Relaxed structures: amorphous Ni50W35B15

A learned potential made each cell by melting and quenching, and DFT then relaxed it at 0 K.

A cell of the glass, with its volume free (B14Ni48W34), relaxed in r2SCAN:
96
Lattice="10.4551 0 0 0 10.4551 0 0 0 10.4551" pbc="T T T"
Ni 6.205 9.8 0.022
W 9.789 2.832 0.125
B 7.604 2.914 0.184
Ni 1.313 4.574 0.195
Ni 3.747 3.605 0.296
B 0.952 6.635 0.343
Ni 9.518 5.515 0.357
W 3.837 0.088 0.638
W 10.282 0.026 0.662
Ni 1.9 1.956 0.678
Ni 3.013 5.98 0.982
Ni 4.526 8.067 0.98
B 6.511 8.061 1.094
W 2.06 8.554 1.298
Ni 10.04 7.805 1.437
W 5.354 5.877 1.534
Ni 7.779 6.599 1.522
Ni 5.929 3.652 1.733
B 5.784 0.34 1.847
B 0.118 4.104 1.808
W 7.716 1.559 1.946
W 8.025 9.404 1.992
Ni 0.89 5.944 2.221
W 8.338 4.145 2.297
W 2.324 3.756 2.473
W 10.371 1.969 2.688
W 4.428 2.033 2.751
W 2.193 0.582 2.877
Ni 6.305 7.93 3.13
W 3.484 6.801 3.245
W 0.114 9.4 3.309
W 4.341 9.503 3.328
B 2.264 8.714 3.436
B 8.818 0.436 3.621
Ni 6.71 5.615 3.632
W 9.139 6.786 3.563
Ni 4.56 4.622 3.923
Ni 6.444 3.143 3.989
W 10.387 4.301 4.103
W 6.474 0.455 4.169
Ni 1.129 7.166 4.162
Ni 8.533 2.26 4.52
B 3.332 3.227 4.474
Ni 8.263 9.102 4.494
B 8.136 4.656 4.56
Ni 1.663 2.182 4.751
Ni 2.252 4.871 4.784
Ni 5.204 6.757 5.086
Ni 10.163 0.498 5.315
W 2.206 9.725 5.329
W 4.358 1.571 5.46
B 10.219 2.46 5.553
B 4.597 9.886 5.553
Ni 10.224 8.496 5.689
W 7.923 6.737 5.813
Ni 2.697 6.83 5.833
Ni 6.327 8.859 5.811
Ni 6.625 2.277 6.189
Ni 6.504 4.657 6.201
W 0.209 6.092 6.232
Ni 8.848 4.044 6.294
B 8.335 8.866 6.506
Ni 7.865 0.326 6.576
Ni 0.755 3.745 6.596
Ni 4.198 8.285 6.603
Ni 3.019 3.208 6.661
W 4.261 5.252 6.762
W 1.463 1.149 7.1
Ni 9.497 1.985 7.449
Ni 3.577 10.361 7.387
Ni 5.931 6.891 7.495
W 1.631 8.274 7.496
Ni 9.32 7.568 7.749
Ni 2.165 5.354 7.807
W 9.887 9.918 7.944
Ni 5.093 3.247 8.004
W 5.872 0.672 8.063
Ni 7.141 8.942 8.157
W 7.521 3.192 8.396
B 6.078 5.054 8.381
Ni 7.956 5.788 8.364
Ni 9.836 4.26 8.48
W 1.59 3.057 8.835
Ni 0.349 6.213 8.911
Ni 3.565 1.689 9.011
W 4.469 8.675 8.971
B 0.124 1.268 9.139
Ni 4.36 5.515 9.306
W 1.926 10.213 9.383
W 8.127 0.702 9.523
Ni 2.62 7.241 9.528
Ni 0.424 8.312 9.738
Ni 6.284 7.074 9.852
W 8.464 8.303 10.082
Ni 6.981 4.788 10.33
W 5.64 1.957 10.43

A cell of the glass, with its volume free (B16Ni51W35), relaxed in r2SCAN:
102
Lattice="10.6219 0 0 0 10.6219 0 0 0 10.6219" pbc="T T T"
Ni 1.872 5.626 0.039
W 1.611 9.567 0.077
W 4.5 6.354 0.162
Ni 8.451 3.651 0.258
Ni 7.165 7.058 0.385
W 4.477 8.972 0.352
Ni 1.811 2.586 0.503
Ni 3.71 4.085 0.511
Ni 6.376 4.816 0.531
B 0.941 7.406 0.526
Ni 3.158 0.693 0.594
W 7.588 1.233 0.561
Ni 0.031 4.156 0.933
Ni 5.358 2.575 1.174
Ni 9.399 7.877 1.205
Ni 9.666 10.44 1.271
Ni 2.683 7.358 1.749
W 7.375 9.221 1.653
W 8.55 5.549 1.779
W 5.288 0.267 2.055
Ni 0.379 6.277 2.109
Ni 9.496 2.257 2.178
Ni 0.691 8.72 2.212
B 0.83 2.862 2.302
Ni 7.263 3.311 2.326
W 2.169 4.676 2.466
W 5.304 7.642 2.484
W 3.206 2.172 2.603
W 1.011 0.632 2.702
W 5.028 4.624 2.65
W 3.127 9.573 2.946
W 7.705 0.906 3.268
Ni 10.06 4.28 3.304
Ni 7.947 7.419 3.313
Ni 9.356 9.621 3.601
Ni 7.169 5.249 3.777
Ni 3.609 6.318 3.782
Ni 10.155 7.383 3.989
W 5.399 2.345 4.083
B 0.752 9.467 4.072
Ni 1.814 7.749 4.235
W 6.57 9.369 4.178
Ni 1.101 2.88 4.27
Ni 9.754 1.405 4.451
Ni 4.581 10.615 4.709
Ni 2.753 1.479 4.926
W 7.781 3.131 4.866
Ni 6.071 6.949 4.853
W 3.42 3.992 4.951
B 5.733 4.521 5.024
W 1.088 5.348 5.005
Ni 9.165 5.529 5.093
Ni 4.04 8.2 5.303
Ni 2.292 9.847 5.386
B 3.009 6.41 5.678
Ni 10.535 9.049 5.797
Ni 10.019 3.423 5.903
B 10.333 7.035 5.936
W 8.151 7.759 5.921
Ni 8.414 10.351 5.878
Ni 6.447 1.154 6.016
W 0.642 0.842 6.198
B 9 1.563 6.392
Ni 4.74 5.838 6.364
Ni 1.618 7.382 6.637
W 7.333 5.17 6.662
W 5.853 9.4 6.736
W 4.007 1.077 6.948
W 1.83 3.023 6.95
W 5.182 3.451 7.02
B 3.512 9.46 6.956
B 6.147 7.089 7.079
Ni 7.691 2.701 7.335
W 10.604 5.414 7.472
B 8.149 9.174 7.652
Ni 1.537 9.503 7.745
W 2.773 5.225 7.849
Ni 9.858 7.874 7.817
Ni 10.044 2.301 8.005
Ni 9.787 10.429 7.994
W 3.833 7.673 8.196
W 7.209 0.432 8.426
Ni 5.704 5.73 8.641
Ni 7.99 6.649 8.577
Ni 8.732 4.337 8.661
Ni 1.378 1.106 8.838
Ni 3.503 10.222 8.932
Ni 1.244 7.338 9.035
W 6.245 8.328 9.048
W 3.469 2.441 9.196
B 4.412 4.399 9.192
B 0.09 8.96 9.163
B 8.366 2.349 9.256
Ni 0.859 3.869 9.269
W 6.243 3.052 9.451
Ni 8.604 9.136 9.8
Ni 5.201 0.864 10.033
B 10.276 10.344 9.988
W 9.881 6.041 10.108
B 2.703 7.584 10.334
W 10.209 1.84 10.445
B 6.591 10.067 10.368

A cell of the glass, with its volume free (B14Ni48W34), relaxed in r2SCAN:
96
Lattice="10.4463 0 0 0 10.4463 0 0 0 10.4463" pbc="T T T"
Ni 1.491 3.657 0.102
Ni 5.085 6.777 0.095
B 3.023 6.475 0.151
Ni 5.592 3.582 0.294
W 9.885 9.091 0.475
B 0.313 6.932 0.634
Ni 1.955 8.217 0.677
Ni 3.571 4.677 0.773
B 7.981 10.29 0.784
Ni 3.138 2.073 0.859
Ni 8.849 6.664 1.054
Ni 7.197 1.934 1.187
B 6.826 6.344 1.152
Ni 1.102 0.768 1.314
W 9.762 2.962 1.333
Ni 3.603 9.789 1.352
Ni 7.738 4.535 1.473
Ni 1.602 5.777 1.574
B 5.14 1.928 1.701
W 6.03 10.229 1.733
Ni 5.962 7.842 2.134
Ni 5.375 5.488 2.195
Ni 8.186 8.708 2.237
W 3.601 7.246 2.289
W 9.049 0.687 2.549
W 1.835 3.356 2.488
Ni 0.262 7.669 2.496
B 0.37 9.721 2.477
Ni 4.418 3.358 2.817
Ni 3.482 1.055 2.935
W 9.999 5.066 3.03
Ni 2.132 9.112 3.234
Ni 8.016 2.969 3.335
W 7.793 6.501 3.391
Ni 3.087 5.258 3.622
Ni 4.581 9.216 3.564
W 5.905 1.525 3.879
Ni 10.256 2.713 3.985
Ni 6.328 4.434 3.97
B 9.812 7.023 4.143
W 1.155 0.724 4.18
W 6.948 9.536 4.238
Ni 5.648 6.935 4.435
W 9.66 9.191 4.398
B 8.215 4.5 4.572
Ni 1.213 6.844 4.694
W 2.784 2.623 4.812
Ni 3.378 7.594 4.769
Ni 1.065 4.482 5.034
Ni 3.853 0.267 5.138
W 8.64 1.152 5.136
B 2.721 5.672 5.559
Ni 9.337 5.871 5.587
W 4.665 4.379 5.659
B 5.462 8.546 5.68
Ni 1.925 9.239 5.729
Ni 6.833 2.811 5.821
Ni 7.712 7.771 5.94
Ni 9.042 3.658 6.165
Ni 0.577 2.449 6.32
Ni 10.444 0.095 6.427
Ni 4.543 2.079 6.523
W 6.929 5.336 6.535
Ni 4.531 6.696 6.538
W 6.31 0.212 6.561
W 10.4 7.955 6.599
Ni 2.552 3.886 7.034
Ni 2.222 6.936 7.015
W 2.357 1.006 7.116
W 4.116 9.322 7.308
W 0.327 4.987 7.454
W 8.653 1.695 7.691
B 1.948 8.937 7.843
W 8.594 9.282 7.909
Ni 8.681 6.597 8.025
B 8.53 4.278 8.071
W 6.167 7.673 8.051
B 4.751 0.918 8.237
W 6.149 2.981 8.209
W 4.584 5.292 8.556
Ni 0.179 2.694 8.816
W 0.437 10.307 8.884
W 3.532 2.858 9
W 0.552 7.445 8.994
Ni 3.273 7.621 9.012
Ni 2.179 5.343 9.096
W 6.961 0.317 9.242
W 7.066 5.385 9.536
W 2.93 10.4 9.512
Ni 8.156 3.113 9.768
B 1.515 1.751 9.936
W 9.909 5.038 9.929
Ni 5.019 9.128 9.938
Ni 9.262 1.046 10.274
Ni 5.051 1.208 10.295
W 7.394 8.232 10.253

A cell of the glass, with its volume free (B16Ni52W36), relaxed in r2SCAN:
104
Lattice="10.6826 0 0 0 10.6826 0 0 0 10.6826" pbc="T T T"
Ni 2.648 9.246 0.069
W 2.237 4.151 0.319
W 6.444 8.078 0.345
W 7.809 5.646 0.417
Ni 4.772 5.89 0.431
Ni 8.915 9.328 0.729
W 4.618 3.222 0.828
W 2.691 1.307 0.883
Ni 6.472 1.339 0.987
W 10.575 7.183 1.056
Ni 9.048 1.082 1.188
Ni 4.746 10.328 1.193
W 0.541 10.262 1.317
B 2.029 8.005 1.433
Ni 9.288 3.472 1.474
Ni 6.892 3.617 1.526
W 4.286 7.957 1.795
B 9.527 5.433 2.023
Ni 6.963 9.937 2.114
Ni 0.649 4.656 2.159
W 8.298 7.386 2.39
Ni 2.727 9.832 2.406
W 0.578 2.087 2.477
W 2.581 6.064 2.474
B 7.594 1.335 2.612
Ni 2.752 3.433 2.664
B 7.958 4.975 2.669
W 5.79 5.711 2.741
B 10.179 8.537 2.894
B 9.137 2.114 3.121
Ni 5.148 3.144 3.237
Ni 1.385 8.165 3.266
W 9.104 10.382 3.348
W 3.695 1.123 3.355
Ni 6.37 8.045 3.482
Ni 4.722 9.621 3.708
Ni 0.954 0.015 3.846
Ni 6.135 0.938 3.847
Ni 7.438 3.138 3.771
Ni 9.571 4.12 3.783
W 10.433 6.464 4.163
Ni 3.915 4.941 4.271
B 8.103 1.331 4.402
Ni 4.401 7.294 4.387
B 3.534 3.094 4.521
Ni 1.366 4.147 4.532
Ni 7.811 5.819 4.492
Ni 8.332 8.261 4.824
Ni 10.492 8.962 4.91
W 2.613 9.343 5.14
W 10.172 1.923 5.221
Ni 5.97 4.283 5.235
W 2.351 6.562 5.199
Ni 6.418 9.766 5.324
W 2.157 1.593 5.359
B 4.457 10.675 5.508
B 10.201 4.185 5.622
Ni 4.766 2.028 5.794
Ni 6.456 7.234 5.866
Ni 8.711 10.549 5.889
Ni 7.14 1.894 5.981
Ni 8.256 4.033 6.084
B 0.93 3.357 6.407
Ni 0.812 7.771 6.546
Ni 0.808 10.438 6.478
Ni 0.686 5.36 6.615
B 6.985 5.475 6.645
Ni 4.673 5.844 6.558
W 3.151 3.827 6.699
W 9.05 6.674 6.697
W 4.507 8.541 6.887
B 9.842 0.842 7.234
Ni 3.199 0.315 7.253
W 7.506 8.905 7.399
W 5.735 0.332 7.451
W 6.031 3.591 7.579
Ni 1.136 1.786 7.711
Ni 2.69 6.58 7.685
Ni 9.915 9.203 7.671
W 9.735 3.093 7.89
Ni 7.923 1.173 8.062
B 10.166 5.292 8.203
W 2.164 8.906 8.213
W 6.257 6.578 8.538
Ni 1.376 4.13 8.579
Ni 8.212 5.011 8.579
Ni 0.315 6.958 8.684
B 5.8 8.949 8.862
W 3.291 2.251 8.969
W 3.998 4.977 8.959
Ni 1.665 0.27 9.435
Ni 5.913 1.86 9.361
Ni 4.328 10.305 9.389
W 9.671 0.255 9.481
W 8.724 7.709 9.491
Ni 4.234 7.756 9.471
Ni 7.07 10.264 9.825
Ni 6.216 4.252 9.931
Ni 0.323 8.916 9.941
W 8.22 2.707 9.998
W 2.208 6.657 10.311
W 0.278 2.288 10.39
W 10.301 4.969 10.362
B 4.675 1.157 10.626

A cell of the glass, with its volume free (B14Ni48W34), relaxed in r2SCAN:
96
Lattice="10.413 0 0 0 10.413 0 0 0 10.413" pbc="T T T"
Ni 2.302 8.341 0.045
B 3.16 4.138 0.058
Ni 10.399 9.221 0.136
W 2.099 0.416 0.156
W 7.223 1.812 0.151
Ni 1.092 2.955 0.229
Ni 0.06 5.05 0.555
W 8.598 7.122 0.744
W 9.855 1.291 0.947
W 5.194 4.092 0.916
W 8.004 9.769 0.896
Ni 3.41 2.32 0.994
W 4.605 9.366 1.148
W 8.086 4.085 1.255
Ni 3.812 6.693 1.421
W 0.861 7.047 1.567
B 6.554 8.185 1.747
Ni 5.379 1.264 1.773
Ni 6.241 6.267 1.972
W 2.222 4.408 2.071
B 3.287 0.591 2.277
Ni 1.54 1.804 2.278
Ni 10.235 3.397 2.281
W 0.159 9.731 2.613
Ni 7.801 1.605 2.703
W 2.654 8.719 2.742
Ni 9.329 5.669 2.774
Ni 6.466 9.786 2.931
Ni 6.278 3.355 3.044
Ni 4.437 5.005 3.297
W 8.289 7.932 3.252
B 8.533 10.229 3.292
W 3.934 2.491 3.544
Ni 4.999 7.773 3.505
B 6.018 1.371 3.705
Ni 2.468 6.199 3.673
Ni 2.055 0.52 4.015
Ni 8.59 3.693 3.977
W 9.994 1.558 4.09
W 6.697 5.52 4.14
B 1.678 2.642 4.209
Ni 0.616 4.523 4.212
W 0.383 7.4 4.191
W 4.449 10.285 4.298
B 1.231 9.366 4.696
Ni 7.323 0.272 4.9
B 5.06 4.053 5.048
Ni 2.858 7.983 5.09
Ni 9.477 9.554 5.104
Ni 2.878 4.099 5.331
W 8.957 5.764 5.344
W 6.891 2.619 5.455
W 6.891 7.737 5.483
B 4.737 8.415 5.577
Ni 3.075 1.681 5.758
W 4.34 6.181 5.802
Ni 0.642 2.949 6.07
Ni 0.962 0.478 6.173
W 1.135 5.914 6.292
Ni 9.092 1.242 6.479
Ni 6.421 5.009 6.543
Ni 1.02 8.544 6.49
Ni 3.281 9.611 6.601
Ni 5.291 0.432 6.786
Ni 9.309 7.833 6.852
B 2.284 3.042 7.134
W 4.712 3.016 7.071
W 8.839 3.707 7.083
W 7.611 9.695 7.098
B 9.981 9.822 7.393
B 9.625 5.841 7.494
Ni 5.379 8.329 7.513
Ni 3.082 4.884 7.744
Ni 7.05 1.725 7.804
W 2.783 7.442 7.886
Ni 2.927 0.896 7.987
W 7.477 6.645 7.952
W 0.572 1.655 8.344
W 0.706 4.417 8.54
Ni 4.991 6.017 8.576
Ni 1.325 9.574 8.552
W 6.685 3.846 8.875
Ni 8.883 0.563 8.975
W 0.317 7.139 9.027
Ni 2.763 2.867 9.054
Ni 8.605 8.648 9.063
Ni 4.028 9.517 9.116
B 4.418 4.055 9.184
Ni 6.462 10.181 9.184
Ni 8.866 5.231 9.319
W 4.871 1.605 9.448
Ni 9.199 2.94 9.553
B 3.96 7.453 9.897
W 6.14 7.948 9.937
Ni 2.396 5.906 10.026
Ni 6.755 5.699 10.263

A cell of the glass, with its volume free (B16Ni52W36), relaxed in r2SCAN:
104
Lattice="10.6817 0 0 0 10.6817 0 0 0 10.6817" pbc="T T T"
W 3.645 2.739 0.181
Ni 0.942 6.97 0.154
Ni 2.881 0.275 0.259
W 5.369 4.823 0.26
B 0.771 0.732 0.424
Ni 6.399 2.563 0.493
Ni 4.906 9.663 0.523
W 7.316 8.617 0.585
Ni 6.88 0.27 0.669
W 2.856 8.344 0.656
B 8.978 6.283 0.821
Ni 5.051 7.22 0.917
Ni 0.99 2.777 0.981
W 8.176 4.327 1.23
W 2.889 5.643 1.516
W 0.051 5.128 1.666
W 9.798 8.167 1.659
Ni 1.059 9.834 1.679
Ni 7.163 6.577 2.036
Ni 10.319 0.922 2.15
B 9.992 2.986 2.107
W 8.021 1.763 2.194
W 5.063 1.136 2.298
Ni 2.382 1.466 2.411
Ni 4.024 3.54 2.438
Ni 8.19 10.077 2.52
B 3.738 7.572 2.742
Ni 6.323 3.583 2.772
Ni 1.831 3.792 2.892
W 1.345 7.466 2.89
W 5.77 8.802 2.859
W 3.313 9.859 2.864
W 5.019 5.815 3.242
B 7.981 8.22 3.217
B 7.421 5.155 3.529
B 1.15 0.127 3.609
W 9.337 6.399 3.55
Ni 8.93 3.712 3.702
Ni 0.316 2.224 3.965
W 10.128 9.244 3.975
Ni 8.978 0.82 4.362
Ni 4.593 2.521 4.445
Ni 2.804 6.633 4.546
Ni 6.924 6.987 4.485
W 0.536 4.868 4.596
Ni 5.037 0.121 4.714
W 6.865 1.946 4.686
Ni 3.188 4.323 4.812
Ni 7.23 9.521 4.841
W 2.662 1.192 4.924
Ni 2.014 9.167 4.929
Ni 6.261 4.411 5.01
W 4.65 8.332 5.173
Ni 0.275 0.371 5.555
W 0.411 7.184 5.729
W 8.455 5.182 5.877
Ni 4.721 6.008 5.922
W 9.523 2.682 6.012
Ni 1.295 3.048 6.031
W 9.132 9.207 6.417
Ni 7.746 0.61 6.543
B 3.068 3.478 6.615
Ni 4.912 3.609 6.681
Ni 3.434 10.334 6.717
Ni 5.463 1.342 6.78
Ni 2.855 7.642 6.765
W 6.976 7.311 6.92
Ni 7.239 3.082 7.042
Ni 2.314 5.339 6.992
W 5.888 9.666 7.227
W 1.124 9.34 7.281
Ni 1.386 1.105 7.401
W 10.6 4.997 7.357
B 4.7 7.407 7.545
Ni 9.351 7.129 7.734
Ni 3.423 1.954 7.87
B 1.865 3.397 7.977
W 9.765 0.474 8.149
W 5.773 5.331 8.148
B 8.21 5.398 8.093
B 8.743 2.517 8.247
Ni 10.652 2.881 8.416
Ni 1.055 7.121 8.476
B 2.518 0.083 8.717
Ni 3.588 4.123 8.698
B 10.045 8.964 8.681
Ni 3.286 8.872 8.78
Ni 7.937 9.052 8.754
Ni 4.545 0.25 8.991
W 7.232 1.081 8.982
Ni 5.451 2.759 8.983
Ni 5.599 8.007 9.271
Ni 7.63 3.808 9.375
W 3.466 6.419 9.486
Ni 1.63 1.793 9.63
B 6.223 9.861 9.605
Ni 9.708 5.178 9.726
Ni 1.081 9.553 9.849
W 1.484 4.548 9.971
W 7.334 6.287 9.994
Ni 9.515 7.659 10.018
W 9.438 2.295 10.576
B 5.134 1.048 10.667
W 9.441 10.29 10.679
